Relaxed point defects in Li2GaInSi2Te2Se6 (P1)

Each is one defect in a periodic cell, named by the atoms that it adds and removes. Nearby atoms may have rearranged, and its site needn't be the most stable one. Unless it was free, the lattice is the bulk crystal's, which may come from another functional.

Se in place of one Li atom (Ga4In4Li7Se25Si8Te8, charge +1), loosely relaxed in r2SCAN+rVV10:
56
Lattice="0.1897 12.0468 0.0046 12.3677 0.0005 -0.0001 -5.7364 5.9609 -10.1345" pbc="T T T"
Ga -2.401 9.158 -10.114
Ga 3.559 9.193 -10.083
Li 0.656 17.967 -10.124
Li 0.541 11.971 -9.997
Ga -2.218 15.095 -10.018
Ga 3.754 15.229 -9.994
Se -4.881 17.63 -9.881
Se 5.159 10.513 -8.758
Te -4.089 13.757 -8.806
Te 1.98 7.687 -8.655
Se -0.91 16.606 -8.678
Se -1.059 10.529 -8.645
Te 2.135 13.734 -8.596
Te -3.941 7.603 -8.519
Se 5.195 16.617 -8.546
Si 6.498 9.123 -7.583
Si 0.385 9.19 -7.473
Si 6.728 15.242 -7.509
Si 0.504 15.263 -7.472
Se 8.069 10.428 -6.568
Se 5.147 7.684 -6.488
Se 5.33 13.735 -6.526
Se 1.74 4.602 -6.373
Se 1.842 10.591 -6.421
Se -0.931 13.832 -6.432
Se 7.983 4.502 -6.336
Se -1.019 7.798 -6.344
Li 3.351 8.97 -5.16
Li 3.508 15.014 -5.23
In 6.778 12.164 -5.069
Li 9.535 2.999 -4.993
Li 9.607 9.077 -5.003
In 6.589 6.172 -4.914
In 0.464 12.23 -4.936
In 0.359 6.189 -4.846
Te 4.983 10.65 -3.586
Te 4.817 4.589 -3.526
Se 8.105 7.696 -3.477
Se 8.217 13.636 -3.503
Se 2.075 13.738 -3.52
Se 1.975 7.644 -3.411
Te -1.203 10.686 -3.375
Te -1.351 4.654 -3.325
Si 3.55 12.371 -2.502
Si 3.338 6.186 -2.313
Si 9.421 6.281 -2.271
Si 9.577 12.282 -2.262
Se 2.303 10.679 -1.454
Se 4.699 1.62 -1.219
Se 1.943 4.701 -1.237
Se 7.999 4.805 -1.248
Se 4.799 7.56 -1.2
Se 8.185 10.756 -1.244
Se 10.681 1.661 -1.091
Se 10.822 7.676 -1.127
Li 12.41 5.983 -0.085

Se in place of one Li atom (Ga4In4Li7Se25Si8Te8, charge +3), relaxed in r2SCAN+rVV10:
56
Lattice="0.1897 12.0468 0.0046 12.3677 0.0005 -0.0001 -5.7364 5.9609 -10.1345" pbc="T T T"
Li 0.469 11.92 -10.094
Li 0.632 17.977 -10.097
Ga -2.205 15.094 -9.962
Ga 3.539 9.296 -9.855
Te -4.195 7.551 -8.709
Te -3.972 13.663 -8.698
Te 2.209 13.677 -8.654
Se 5.333 16.58 -8.689
Te 1.991 7.654 -8.609
Se -1.127 10.504 -8.639
Se 5.175 10.577 -8.635
Se -0.845 16.561 -8.639
Si 6.471 9.12 -7.48
Si 0.322 9.155 -7.478
Si 0.585 15.202 -7.486
Si 6.919 15.227 -7.486
Se 5.114 7.64 -6.462
Se 8.052 10.388 -6.465
Se -0.853 13.749 -6.471
Se 5.356 13.884 -6.535
Se 1.835 4.526 -6.387
Se 8.082 4.612 -6.406
Se -1.083 7.694 -6.435
Se 1.802 10.526 -6.411
Li -2.612 15.013 -5.156
Li 3.324 8.935 -5.141
In 6.693 12.167 -5.055
Li 3.522 15.015 -5.055
In 0.387 6.128 -4.931
In 6.585 6.152 -4.895
Li 9.653 8.97 -4.937
In 0.548 12.233 -4.923
Te 4.906 10.665 -3.56
Se 8.25 13.66 -3.568
Se 1.916 7.629 -3.456
Te -1.37 4.589 -3.432
Te 4.86 4.594 -3.436
Se 8.1 7.648 -3.421
Se 2.027 13.72 -3.392
Te -1.108 10.694 -3.267
Si 3.462 12.302 -2.361
Si 9.552 12.263 -2.352
Si 3.307 6.218 -2.333
Si 9.455 6.205 -2.303
Se 1.904 4.724 -1.276
Se 2.211 10.645 -1.295
Se 4.667 1.596 -1.183
Se 10.684 1.822 -1.211
Se 8.048 4.725 -1.237
Se 4.763 7.61 -1.237
Se 10.901 7.616 -1.217
Se 8.208 10.81 -1.232
Se 12.417 12.037 -0.18
Ga 3.303 3.218 -0.041
Li 0.09 5.996 -0.009
Ga 9.483 9.153 -0.022

Se in place of one Li atom (Ga4In4Li7Se25Si8Te8, charge -1), loosely relaxed in r2SCAN+rVV10:
56
Lattice="0.1897 12.0468 0.0046 12.3677 0.0005 -0.0001 -5.7364 5.9609 -10.1345" pbc="T T T"
Li 0.474 6.016 -10.07
Ga 3.705 9.159 -9.971
Ga 3.353 15.289 -9.832
Se 6.38 16.654 -9.208
Te -4.211 7.681 -9.078
Te -3.701 13.561 -8.846
Se -0.892 16.525 -8.751
Se -1.034 10.571 -8.724
Se 5.235 10.582 -8.695
Te 2.025 7.728 -8.525
Te 1.915 13.566 -8.511
Se 4.253 16.792 -8.192
Si 6.751 9.179 -7.684
Si 7.269 15.244 -7.639
Si 0.326 9.235 -7.48
Si 0.325 15.146 -7.413
Se 5.618 13.953 -6.701
Se 5.407 7.724 -6.543
Se -1.129 7.765 -6.476
Se 8.215 10.516 -6.548
Se 1.556 4.469 -6.271
Se 8.404 4.5 -6.294
Se 1.731 10.576 -6.307
Se -1.075 13.816 -6.211
Li 3.481 8.964 -5.393
Li 3.628 14.988 -5.415
In 6.826 12.237 -5.161
In 6.793 6.105 -5.057
Li 9.632 9.08 -4.998
In 0.318 6.311 -4.89
In 0.437 12.257 -4.776
Li 9.662 3.094 -4.635
Te 4.964 10.732 -3.787
Te 4.91 4.606 -3.687
Se 2.099 7.716 -3.626
Se 2.192 13.74 -3.568
Se 8.165 7.647 -3.46
Se 8.233 13.629 -3.459
Te -1.227 10.638 -3.287
Te -1.179 4.81 -3.088
Si 3.458 6.259 -2.5
Si 3.544 12.284 -2.432
Si 9.482 12.198 -2.203
Si 9.455 6.343 -2.116
Se 4.915 7.679 -1.455
Se 2.107 4.826 -1.351
Se 7.951 10.709 -1.353
Se 4.759 1.644 -1.288
Se 2.196 10.819 -1.325
Se 8.093 4.735 -1.191
Se 10.685 1.478 -0.999
Se 10.664 7.812 -0.853
Li 6.199 5.989 -0.061
Li 0.105 6.063 -0.136
Ga 3.526 9.191 -0.132
Ga 3.34 3.187 -0.014

Se in place of one Li atom (Ga4In4Li7Se25Si8Te8, charge -3), loosely relaxed in r2SCAN+rVV10:
56
Lattice="0.1897 12.0468 0.0046 12.3677 0.0005 -0.0001 -5.7364 5.9609 -10.1345" pbc="T T T"
Li 0.45 5.996 -10.013
Li 6.658 5.954 -9.907
Ga -2.259 9.207 -9.912
Ga -2.635 15.197 -9.914
Se -0.665 10.645 -8.799
Se 5.378 10.579 -8.834
Te -4.309 13.543 -8.821
Te 2.049 13.72 -8.776
Se 5.143 16.449 -8.783
Te 2.226 7.741 -8.714
Se -1.023 16.586 -8.668
Te -3.98 7.728 -8.584
Si 6.43 14.999 -7.584
Si 0.469 15.236 -7.553
Si 0.704 9.322 -7.513
Si 6.726 9.285 -7.503
Se 1.778 4.599 -6.582
Se 5.262 7.845 -6.501
Se 5.044 13.56 -6.454
Se 7.543 4.281 -6.409
Se 2.107 10.753 -6.399
Se -0.933 13.892 -6.389
Se -0.738 8.059 -6.34
Se 8.117 10.492 -6.208
Li 3.285 3.067 -5.109
Li 3.5 9.065 -5.069
Li -2.739 3.58 -4.965
In 0.402 6.148 -4.92
In 0.481 12.221 -4.937
In 6.715 12.256 -4.92
Se 9.346 6.288 -4.828
In 6.747 6.56 -4.785
Te -1.424 10.657 -3.712
Te 4.909 4.769 -3.553
Se 2.035 7.652 -3.501
Se 8.31 13.797 -3.529
Te 4.986 10.677 -3.352
Se 2.051 13.693 -3.434
Te -0.736 4.447 -3.118
Si 9.263 6.416 -2.553
Se 7.384 7.766 -2.491
Si 9.636 12.317 -2.4
Si 3.345 6.243 -2.286
Si 3.399 12.27 -2.261
Se 8.301 4.655 -1.364
Se 10.79 7.691 -1.409
Se 8.201 10.953 -1.259
Se 10.945 1.53 -1.216
Se 4.668 1.605 -1.158
Se 2.117 4.658 -1.171
Se 1.934 10.828 -1.214
Se 4.503 7.691 -0.974
Li -0.021 5.88 -0.552
Li 6.467 6.148 -0.49
Ga 9.43 9.206 -0.099
Ga 9.643 3.195 -0.013

Se in place of one Li atom (Ga4In4Li7Se25Si8Te8, charge +2, atomic moments summing to 0.6 μB), loosely relaxed in r2SCAN+rVV10:
56
Lattice="0.1897 12.0468 0.0046 12.3677 0.0005 -0.0001 -5.7364 5.9609 -10.1345" pbc="T T T"
Se -5.091 17.846 -10.077
Ga 3.572 9.189 -10.013
Li 0.517 11.968 -10.017
Ga 3.762 15.178 -10.013
Ga -2.223 15.092 -9.938
Te -4.096 13.739 -8.771
Te 1.993 7.645 -8.651
Se 5.18 10.518 -8.735
Se -0.884 16.61 -8.653
Te -3.975 7.608 -8.578
Se -1.062 10.519 -8.639
Te 2.143 13.718 -8.603
Se 5.178 16.59 -8.547
Si 6.501 9.131 -7.541
Si 0.386 9.167 -7.48
Si 6.733 15.232 -7.487
Si 0.527 15.253 -7.457
Se 5.151 7.676 -6.484
Se 8.079 10.415 -6.524
Se 5.329 13.751 -6.484
Se 8 4.544 -6.404
Se 1.772 4.585 -6.361
Se -1.029 7.757 -6.379
Se 1.852 10.564 -6.437
Se -0.92 13.815 -6.442
Li 3.352 8.96 -5.151
Li 3.518 15.021 -5.173
Li -2.857 2.994 -5.057
Li 9.628 9.032 -4.982
In 6.768 12.149 -5.032
In 0.487 12.216 -4.96
In 0.371 6.174 -4.855
In 6.603 6.17 -4.916
Te 4.832 4.624 -3.497
Te 4.952 10.648 -3.546
Se 8.242 13.63 -3.495
Se 2.046 13.742 -3.501
Te -1.374 4.629 -3.365
Se 1.946 7.665 -3.412
Se 8.104 7.676 -3.449
Te -1.156 10.66 -3.37
Si 3.532 12.392 -2.48
Si 3.326 6.225 -2.312
Si 9.418 6.245 -2.261
Si 9.608 12.243 -2.296
Se 2.279 10.723 -1.374
Se 1.935 4.719 -1.26
Se 4.705 1.641 -1.23
Se 10.737 1.752 -1.214
Se 8.011 4.759 -1.222
Se 4.773 7.607 -1.189
Se 8.225 10.769 -1.225
Se 10.838 7.642 -1.141
Li 0.057 5.975 -0.078
Ga 3.348 3.234 -0.016
Li 6.377 12.002 -0.021

Se in place of one Li atom (Ga4In4Li7Se25Si8Te8, charge -2, atomic moments summing to 0.6 μB), relaxed in r2SCAN+rVV10:
56
Lattice="0.1897 12.0468 0.0046 12.3677 0.0005 -0.0001 -5.7364 5.9609 -10.1345" pbc="T T T"
Li 0.432 6.007 -10.062
Ga 3.897 9.168 -10.058
Li 6.665 5.991 -9.957
Ga -2.328 9.208 -9.959
Ga -2.625 15.237 -9.929
Se -0.732 10.634 -8.832
Te -4.27 13.595 -8.773
Te 2.038 13.709 -8.821
Te 2.192 7.726 -8.703
Se 5.358 10.582 -8.746
Se 5.19 16.512 -8.741
Se -1.009 16.605 -8.687
Te -3.993 7.727 -8.588
Si 6.481 15.066 -7.556
Si 0.467 15.227 -7.591
Si 0.635 9.307 -7.544
Si 6.738 9.271 -7.461
Se 1.827 4.565 -6.657
Se 5.305 7.801 -6.465
Se -0.936 13.848 -6.464
Se 7.686 4.356 -6.444
Se -0.798 8.031 -6.365
Se 2.057 10.728 -6.443
Se 5.101 13.653 -6.413
Se 8.144 10.499 -6.203
Li 3.27 3.076 -5.089
Li 3.512 9.069 -5.126
Li -2.758 3.297 -4.984
In 0.514 6.185 -5.045
In 0.468 12.204 -4.972
In 6.725 12.242 -4.916
In 6.789 6.377 -4.825
Se 9.569 6.055 -4.525
Te -1.433 10.673 -3.696
Te 4.887 4.742 -3.501
Se 2.032 7.687 -3.535
Se 2.033 13.679 -3.473
Se 8.28 13.796 -3.483
Te 4.965 10.682 -3.385
Te -0.636 4.39 -3.274
Se 7.342 7.879 -2.664
Si 9.127 6.558 -2.367
Si 9.647 12.334 -2.372
Si 3.308 6.268 -2.307
Si 3.381 12.269 -2.285
Se 8.305 4.679 -1.304
Se 10.791 7.72 -1.337
Se 4.629 1.617 -1.184
Se 10.936 1.592 -1.2
Se 2.03 4.686 -1.22
Se 1.918 10.822 -1.242
Se 8.228 10.949 -1.229
Se 4.475 7.681 -0.978
Li 6.406 6.123 -0.522
Li -0.038 5.924 -0.425
Ga 9.456 9.252 -0.006

Se in place of one Ga atom (Ga3In4Li8Se25Si8Te8, charge +1), relaxed in r2SCAN+rVV10:
56
Lattice="0.1897 12.0468 0.0046 12.3677 0.0005 -0.0001 -5.7364 5.9609 -10.1345" pbc="T T T"
Se -2.447 9.227 -10.096
Li 6.671 12.058 -10.071
Li 0.686 17.885 -10.076
Ga 3.712 9.154 -10.01
Ga -2.374 15.156 -9.988
Ga 3.807 15.192 -10.018
Te -4.102 7.619 -8.652
Te 2.006 7.692 -8.682
Se 5.216 10.532 -8.676
Te 2.138 13.691 -8.689
Se -0.909 16.56 -8.656
Se 5.303 16.586 -8.703
Te -4.029 13.684 -8.622
Se -0.985 10.695 -8.504
Si 0.443 9.214 -7.464
Si 6.624 9.196 -7.491
Si 0.529 15.2 -7.509
Si 6.711 15.232 -7.519
Se 5.232 7.703 -6.498
Se 1.791 4.525 -6.42
Se 7.967 4.6 -6.446
Se -0.998 7.796 -6.428
Se 8.093 10.532 -6.397
Se 1.898 10.593 -6.404
Se -0.89 13.772 -6.441
Se 5.299 13.805 -6.438
Li 3.467 9.028 -5.16
Li 3.501 15.011 -5.094
Li -2.676 15.05 -5.113
In 0.406 6.176 -4.971
Li 9.597 8.998 -5.025
In 6.576 6.149 -4.88
In 0.487 12.201 -4.917
In 6.69 12.2 -4.943
Te -1.325 4.649 -3.457
Se 1.973 7.684 -3.543
Se 2.107 13.6 -3.459
Se 8.235 13.684 -3.477
Te 4.822 4.6 -3.399
Se 8.116 7.646 -3.429
Te 5.045 10.54 -3.448
Te -1.23 10.662 -3.42
Si 3.412 12.1 -2.356
Si 9.497 6.235 -2.287
Si 3.272 6.265 -2.345
Si 9.586 12.271 -2.301
Se 1.739 4.827 -1.365
Se 4.683 1.405 -1.257
Se 2.03 10.66 -1.255
Se 10.792 1.635 -1.173
Se 8.137 4.722 -1.227
Se 10.885 7.661 -1.175
Se 8.231 10.758 -1.238
Se 4.669 7.592 -1.137
Li 0.166 11.974 -0.125
Li 6.296 5.99 -0.028

Se in place of one Si atom (Ga4In4Li8Se25Si7Te8, charge +2), loosely relaxed in r2SCAN+rVV10:
56
Lattice="0.1897 12.0468 0.0046 12.3677 0.0005 -0.0001 -5.7364 5.9609 -10.1345" pbc="T T T"
Li 0.608 11.869 -10.083
Ga -2.407 15.258 -10.113
Ga 4.087 8.94 -10.031
Ga -2.496 9.132 -10.007
Li 6.862 17.867 -9.945
Ga 4.095 15.258 -9.684
Te 1.742 7.807 -9.216
Te -4.478 13.872 -8.969
Se -0.916 16.6 -8.757
Se 5.204 10.557 -8.726
Te -4.121 7.655 -8.614
Se -1.059 10.546 -8.635
Te 2.234 13.707 -8.643
Se 5.232 16.813 -8.243
Si 0.502 15.223 -7.573
Si 0.375 9.179 -7.52
Si 6.662 9.244 -7.522
Si 6.638 15.35 -7.246
Se -0.937 7.621 -6.531
Se 5.163 7.877 -6.48
Se 1.927 10.484 -6.527
Se 8.084 10.697 -6.507
Se -0.954 13.803 -6.526
Se 1.696 4.559 -6.388
Se 8.067 4.512 -6.257
Se 5.296 13.801 -6.282
Li -2.662 9.09 -5.416
In 0.49 12.145 -5.094
Li 3.328 3.084 -5.047
In 6.538 6.249 -4.978
Li 3.432 9.049 -5.014
Li 9.593 2.953 -4.896
In 6.724 12.156 -4.856
In 0.373 6.163 -4.816
Se 8.095 7.951 -3.814
Te -1.138 10.506 -3.574
Se 2.021 13.643 -3.619
Te 4.97 4.658 -3.371
Se 1.992 7.637 -3.437
Se 8.352 13.527 -3.388
Te 4.996 10.648 -3.321
Te -1.548 4.894 -3.175
Si 3.329 12.285 -2.36
Si 3.341 6.217 -2.278
Si 9.757 12.087 -2.327
Se 9.2 6.674 -2.206
Se 11.056 1.447 -1.254
Se 1.96 10.775 -1.312
Se 4.536 1.626 -1.229
Se 1.966 4.706 -1.248
Se 4.678 7.597 -1.055
Se 8.51 10.614 -1.109
Se 7.781 3.842 -0.772
Li 12.078 5.552 -0.618
Se 11.709 8.066 -0.615
Li 6.176 11.592 -0.593

Se in place of one Si atom (Ga4In4Li8Se25Si7Te8, charge +3, atomic moments summing to 0.6 μB), loosely relaxed in r2SCAN+rVV10:
56
Lattice="0.1897 12.0468 0.0046 12.3677 0.0005 -0.0001 -5.7364 5.9609 -10.1345" pbc="T T T"
Ga -2.428 15.252 -10.121
Ga 4.126 8.895 -10.04
Ga -2.481 9.158 -10.005
Li 6.894 17.849 -9.867
Ga 4.08 15.297 -9.68
Te 1.777 7.756 -9.171
Te -4.519 13.865 -8.976
Se 5.168 10.579 -8.754
Se -1.024 10.569 -8.661
Te 2.231 13.699 -8.699
Se -0.945 16.559 -8.726
Te -4.11 7.707 -8.586
Se 5.204 16.839 -8.219
Si 0.501 15.188 -7.568
Si 0.375 9.185 -7.527
Si 6.646 9.297 -7.527
Si 6.616 15.372 -7.242
Se -0.936 7.623 -6.542
Se 5.179 7.911 -6.471
Se 1.952 10.463 -6.532
Se 8.079 10.738 -6.507
Se -0.932 13.752 -6.524
Se 1.697 4.547 -6.404
Se 8.065 4.526 -6.272
Se 5.287 13.818 -6.266
Li -2.752 8.998 -5.461
In 0.547 12.133 -5.084
Li -2.73 2.977 -4.962
Li 3.318 3.088 -5.024
In 6.547 6.269 -4.982
Li 3.439 9.042 -4.991
In 0.376 6.152 -4.83
In 6.704 12.174 -4.835
Se 8.047 7.977 -3.731
Te -1.205 10.5 -3.629
Se 2.006 13.66 -3.584
Te 4.986 4.673 -3.365
Se 1.981 7.628 -3.435
Se 8.421 13.533 -3.418
Te 5 10.649 -3.293
Te -1.535 4.859 -3.162
Si 3.341 12.303 -2.351
Si 3.337 6.218 -2.275
Si 9.78 12.096 -2.288
Se 9.195 6.628 -2.212
Se 1.964 4.701 -1.26
Se 1.959 10.808 -1.301
Se 11.122 1.415 -1.237
Se 4.551 1.634 -1.207
Se 4.672 7.605 -1.058
Se 8.486 10.658 -1.093
Se 7.778 3.681 -0.839
Se 11.71 8.159 -0.65
Li 12.086 5.604 -0.628
Li 6.124 11.577 -0.551
Li 6.354 5.864 -0.066

Se in place of one Si atom (Ga4In4Li8Se25Si7Te8, charge +1, atomic moments summing to 0.6 μB), loosely relaxed in r2SCAN+rVV10:
56
Lattice="0.1897 12.0468 0.0046 12.3677 0.0005 -0.0001 -5.7364 5.9609 -10.1345" pbc="T T T"
Ga -2.39 15.18 -10.064
Ga 4.036 8.957 -10.008
Li 0.595 11.816 -10.008
Li -5.457 17.816 -10.044
Ga -2.454 9.121 -9.947
Ga 3.918 15.266 -9.861
Te -4.314 13.787 -8.957
Te 1.736 7.69 -8.947
Te -4.152 7.65 -8.651
Se 5.181 10.572 -8.727
Te 2.189 13.724 -8.658
Se -0.928 16.597 -8.74
Se -1.063 10.513 -8.514
Se 5.246 16.725 -8.468
Si 0.525 15.262 -7.569
Si 6.635 9.235 -7.536
Si 6.716 15.295 -7.455
Si 0.319 9.135 -7.347
Se 8.087 10.68 -6.563
Se 1.762 4.661 -6.496
Se 5.159 7.855 -6.485
Se -0.905 13.841 -6.512
Se 8.049 4.56 -6.375
Se 1.901 10.469 -6.419
Se 5.321 13.833 -6.4
Se -1.016 7.651 -6.275
Li -2.821 9.112 -5.221
Li 3.368 3.124 -5.139
Li -2.716 3.068 -4.999
In 6.625 6.296 -4.989
Li 3.466 9.039 -4.958
In 0.513 12.223 -5.037
In 6.746 12.222 -4.964
In 0.402 6.055 -4.75
Se 7.881 8.111 -3.6
Te -1.163 10.6 -3.555
Se 2.066 13.719 -3.588
Se 8.381 13.625 -3.518
Te 5.033 4.657 -3.415
Se 2.04 7.578 -3.414
Te 5.053 10.71 -3.367
Te -1.245 4.549 -3.113
Si 9.699 12.182 -2.359
Si 3.384 12.317 -2.373
Si 3.432 6.202 -2.252
Se 9.311 6.618 -2.295
Se 2.062 10.76 -1.338
Se 11 1.442 -1.189
Se 4.579 1.659 -1.217
Se 2.059 4.705 -1.201
Se 8.361 10.769 -1.171
Se 4.778 7.603 -1.068
Se 11.048 7.846 -1.091
Se 7.631 3.618 -0.636
Li -0.135 5.692 -0.476
Li 6.107 11.676 -0.502

Se in place of one In atom (Ga4In3Li8Se25Si8Te8, charge +1), relaxed in r2SCAN+rVV10:
56
Lattice="0.1897 12.0468 0.0046 12.3677 0.0005 -0.0001 -5.7364 5.9609 -10.1345" pbc="T T T"
Li 0.552 11.962 -10.126
Ga -2.43 9.148 -10.011
Ga 3.718 9.122 -10.009
Ga -2.356 15.229 -9.988
Ga 3.753 15.18 -10.028
Te -4.116 7.627 -8.703
Se -0.971 10.546 -8.674
Se 5.228 10.525 -8.705
Te 2.117 13.697 -8.665
Se -0.886 16.626 -8.656
Se 5.267 16.556 -8.725
Te 2.063 7.649 -8.639
Te -3.992 13.687 -8.628
Si 6.655 9.172 -7.553
Si 6.609 15.137 -7.565
Si 0.443 9.189 -7.493
Si 0.526 15.24 -7.502
Se 5.141 7.744 -6.532
Se 5.228 13.704 -6.486
Se 7.868 4.437 -6.417
Se 1.795 4.544 -6.39
Se -0.984 7.771 -6.423
Se 8.081 10.509 -6.398
Se 1.894 10.574 -6.415
Se -0.892 13.809 -6.441
Li 3.399 9.032 -5.078
Li -2.666 14.999 -5.052
Li 3.504 15.003 -5.109
Se 6.609 6.233 -4.993
Li 9.595 8.973 -5.042
In 6.689 12.179 -4.961
In 0.404 6.177 -4.919
In 0.5 12.207 -4.946
Te 4.939 4.691 -3.465
Se 1.972 7.666 -3.458
Te 4.961 10.648 -3.456
Se 2.052 13.677 -3.464
Se 8.222 13.655 -3.473
Te -1.34 4.625 -3.428
Te -1.22 10.649 -3.449
Se 8.089 7.654 -3.345
Si 3.347 6.304 -2.283
Si 9.577 12.23 -2.316
Si 3.423 12.262 -2.324
Si 9.473 6.184 -2.249
Se 2.027 4.718 -1.299
Se 8.19 10.724 -1.276
Se 10.776 1.588 -1.176
Se 4.642 1.669 -1.242
Se 8.109 4.689 -1.194
Se 10.847 7.643 -1.166
Se 2.065 10.765 -1.233
Se 4.737 7.673 -1.125
Li 0.138 6.024 -0.067
Li 0.184 12.002 -0.057
Li 6.38 12.047 -0.043

Te in place of one Li atom (Ga4In4Li7Se24Si8Te9, charge +1), loosely relaxed in r2SCAN+rVV10:
56
Lattice="0.1897 12.0468 0.0046 12.3677 0.0005 -0.0001 -5.7364 5.9609 -10.1345" pbc="T T T"
Li 0.453 6.011 -10.053
Ga -2.482 9.177 -10.111
Ga -2.377 15.147 -10.008
Ga 3.907 9.199 -9.942
Ga 3.767 15.241 -9.93
Te -4.143 7.647 -8.833
Te 2.141 7.764 -8.693
Se -1.05 10.618 -8.734
Te 2.13 13.659 -8.658
Se -0.877 16.528 -8.694
Se 5.326 10.617 -8.585
Te -4.009 13.644 -8.644
Se 5.315 16.567 -8.639
Si 0.483 9.331 -7.651
Si 6.727 9.155 -7.518
Si 0.503 15.166 -7.498
Si 6.71 15.156 -7.513
Se -0.758 7.51 -6.952
Se 5.248 7.769 -6.476
Se 1.845 4.406 -6.39
Se 7.946 4.498 -6.419
Se 1.823 10.6 -6.353
Se 5.359 13.669 -6.443
Se -0.913 13.796 -6.38
Se 8.242 10.386 -6.278
Te 9.488 7.883 -5.167
Li 3.465 9.053 -5.165
In 0.654 6.256 -5.09
Li 3.569 14.88 -5.085
Li 9.596 14.94 -5.098
In 6.551 6.145 -4.95
In 6.795 12.14 -4.877
In 0.466 12.238 -4.828
Te -1.812 5.287 -3.998
Te 4.822 4.586 -3.471
Se 1.987 7.717 -3.489
Te 4.986 10.621 -3.444
Te -1.298 10.726 -3.402
Se 2.099 13.664 -3.418
Se 8.207 13.726 -3.386
Se 7.684 7.683 -3.024
Si 3.297 6.215 -2.344
Si 3.454 12.229 -2.287
Si 9.627 12.354 -2.235
Si 9.31 6.375 -2.056
Se 1.88 4.745 -1.313
Se 4.653 1.622 -1.183
Se 10.909 1.751 -1.232
Se 4.674 7.608 -1.177
Se 2.074 10.722 -1.238
Se 8.171 4.67 -1.125
Se 10.855 7.711 -1.12
Se 8.253 10.885 -1.113
Li 0.129 11.954 -0.149
Li 6.26 5.993 -0.045
Li 0.126 6.06 -0.016

Te in place of one Li atom (Ga4In4Li7Se24Si8Te9, charge +3), relaxed in r2SCAN+rVV10:
56
Lattice="0.1897 12.0468 0.0046 12.3677 0.0005 -0.0001 -5.7364 5.9609 -10.1345" pbc="T T T"
Li 0.447 5.932 -9.994
Li 0.527 11.952 -9.957
Ga -2.114 14.942 -9.885
Ga 3.454 9.358 -9.836
Se 5.436 16.623 -8.862
Te -4.141 7.592 -8.737
Se 5.171 10.601 -8.686
Te -3.983 13.581 -8.713
Se -1.1 10.49 -8.631
Te 2.23 13.727 -8.609
Se -0.863 16.521 -8.586
Te 1.994 7.679 -8.538
Si 6.488 9.142 -7.55
Si 6.94 15.238 -7.574
Si 0.313 9.162 -7.422
Si 0.597 15.213 -7.418
Se 5.335 13.963 -6.597
Se 8.116 4.61 -6.488
Se 5.146 7.641 -6.538
Se 8.05 10.438 -6.54
Se -1.071 7.706 -6.365
Se 1.799 10.535 -6.357
Se -0.852 13.759 -6.414
Se 1.834 4.53 -6.302
Li 3.338 8.875 -5.191
In 6.662 12.207 -5.175
Li -2.625 15.047 -5.118
In 6.59 6.116 -4.98
Li 9.542 8.941 -5.008
Li 3.445 14.96 -4.97
In 0.39 6.153 -4.855
In 0.493 12.194 -4.882
Te 4.945 10.642 -3.685
Se 8.137 13.691 -3.625
Te 4.886 4.553 -3.493
Se 8.038 7.642 -3.464
Te -1.374 4.621 -3.385
Se 1.995 7.612 -3.422
Te -1.251 10.721 -3.26
Se 1.929 13.571 -3.167
Si 3.39 6.177 -2.328
Si 9.4 6.229 -2.315
Si 3.548 12.175 -2.335
Si 9.386 12.315 -2.346
Se 1.984 4.694 -1.276
Se 2.353 10.449 -1.313
Se 8.084 10.795 -1.254
Se 4.716 1.537 -1.191
Se 10.47 1.853 -1.216
Se 7.973 4.771 -1.234
Se 4.87 7.551 -1.221
Se 10.83 7.647 -1.23
Te 0.215 12.049 -0.57
Li 0.069 5.972 -0.138
Ga 3.351 3.172 -0.02
Ga 9.45 9.213 -0.03

Te in place of one Li atom (Ga4In4Li7Se24Si8Te9, charge -1), loosely relaxed in r2SCAN+rVV10:
56
Lattice="0.1897 12.0468 0.0046 12.3677 0.0005 -0.0001 -5.7364 5.9609 -10.1345" pbc="T T T"
Ga 3.852 15.122 -9.997
Ga -2.426 15.226 -10.01
Ga 3.8 8.877 -9.889
Se 5.251 10.55 -8.883
Te -4.061 7.679 -8.802
Se -0.915 10.536 -8.816
Se 5.322 16.549 -8.692
Se -0.881 16.613 -8.731
Te 1.981 7.494 -8.613
Te -4.025 13.695 -8.637
Te 2.154 13.702 -8.601
Si 6.647 9.22 -7.728
Si 0.442 9.169 -7.558
Si 0.497 15.243 -7.516
Si 6.716 15.214 -7.482
Se 5.118 7.782 -6.854
Se 8.121 10.603 -6.641
Se 1.937 10.574 -6.538
Se -0.908 13.802 -6.466
Se 7.975 4.56 -6.418
Se -1.042 7.979 -6.351
Se 5.304 13.788 -6.408
Se 1.693 4.542 -6.327
In 6.622 6.457 -5.182
Li 3.459 8.976 -5.244
Li 3.341 3.038 -5.098
Li 9.656 15.02 -5.079
In 0.303 6.291 -4.958
In 6.753 12.148 -4.999
In 0.531 12.171 -5.014
Te 8.168 8.635 -4.403
Te -1.298 10.634 -3.69
Te 4.928 4.8 -3.645
Se 2.079 13.653 -3.552
Te -1.425 4.693 -3.478
Se 1.978 7.695 -3.524
Te 5.008 10.589 -3.482
Se 8.258 13.615 -3.452
Si 3.335 6.26 -2.39
Si 3.438 12.231 -2.408
Si 9.681 12.189 -2.353
Se 7.628 7.204 -2.301
Si 9.511 6.056 -1.958
Se 1.996 4.688 -1.387
Se 4.665 1.612 -1.32
Se 2.046 10.75 -1.315
Se 10.9 1.507 -1.19
Se 8.319 10.715 -1.229
Se 4.617 7.621 -1.08
Se 10.975 7.596 -1.118
Se 8.207 4.417 -1.013
Li 6.38 11.977 -0.157
Li 0.25 5.995 -0.096
Li 6.387 5.983 -0.089
Ga 3.345 3.194 -0.013
Li 0.258 11.96 -0.015
